Relaxed crystal structures

Ca2Si3 (Cmcm), relaxed in r2SCAN:
{"group": "Cmcm", "cell": {"a": 4.001, "b": 24.472, "c": 4.401}, "sites": [["Ca", "4c", 0, 0.4289, 0.25], ["Ca", "4c", 0, 0.7989, 0.25], ["Si", "4c", 0, 0.0212, 0.25], ["Si", "4c", 0, 0.1158, 0.25], ["Si", "4c", 0, 0.6716, 0.25]]}

Ca3Si4 (P-4m2), relaxed in r2SCAN:
{"group": "P-4m2", "cell": {"a": 4.172, "c": 8.866}, "sites": [["Ca", "1b", 0.5, 0.5, 0], ["Ca", "2g", 0, 0.5, 0.367], ["Si", "2e", 0, 0, 0.13], ["Si", "2g", 0, 0.5, 0.7228]]}

Ca3Si4 (C2/c), relaxed in r2SCAN:
{"group": "C2/c", "cell": {"a": 18.209, "b": 4.541, "c": 7.765, "beta": 102.33}, "sites": [["Ca", "4e", 0, 0.0001, 0.25], ["Ca", "8f", 0.1836, 0.0107, 0.5918], ["Si", "8f", 0.0661, 0.4622, 0.0328], ["Si", "8f", 0.1429, 0.4996, 0.3213]]}

Ca3Si4 (Imma), relaxed in r2SCAN:
{"group": "Imma", "cell": {"a": 3.975, "b": 4.444, "c": 35.136}, "sites": [["Ca", "4e", 0, 0.25, 0.5494], ["Ca", "4e", 0, 0.25, 0.8603], ["Ca", "4e", 0, 0.25, 0.292], ["Si", "4e", 0, 0.25, 0.0148], ["Si", "4e", 0, 0.25, 0.0807], ["Si", "4e", 0, 0.25, 0.3802], ["Si", "4e", 0, 0.25, 0.7705]]}

Ca3Si4 (P21/m), relaxed in r2SCAN:
{"group": "P2_1/m", "cell": {"a": 4.635, "b": 3.881, "c": 17.564, "beta": 89.96}, "sites": [["Ca", "2e", 0.4996, 0.75, 0.1004], ["Ca", "2e", 0.4978, 0.25, 0.2804], ["Ca", "2e", 0.0005, 0.75, 0.4155], ["Si", "2e", 0.0844, 0.25, 0.0314], ["Si", "2e", 0.9477, 0.25, 0.1623], ["Si", "2e", 0.0289, 0.75, 0.2394], ["Si", "2e", 0.5028, 0.25, 0.4583]]}
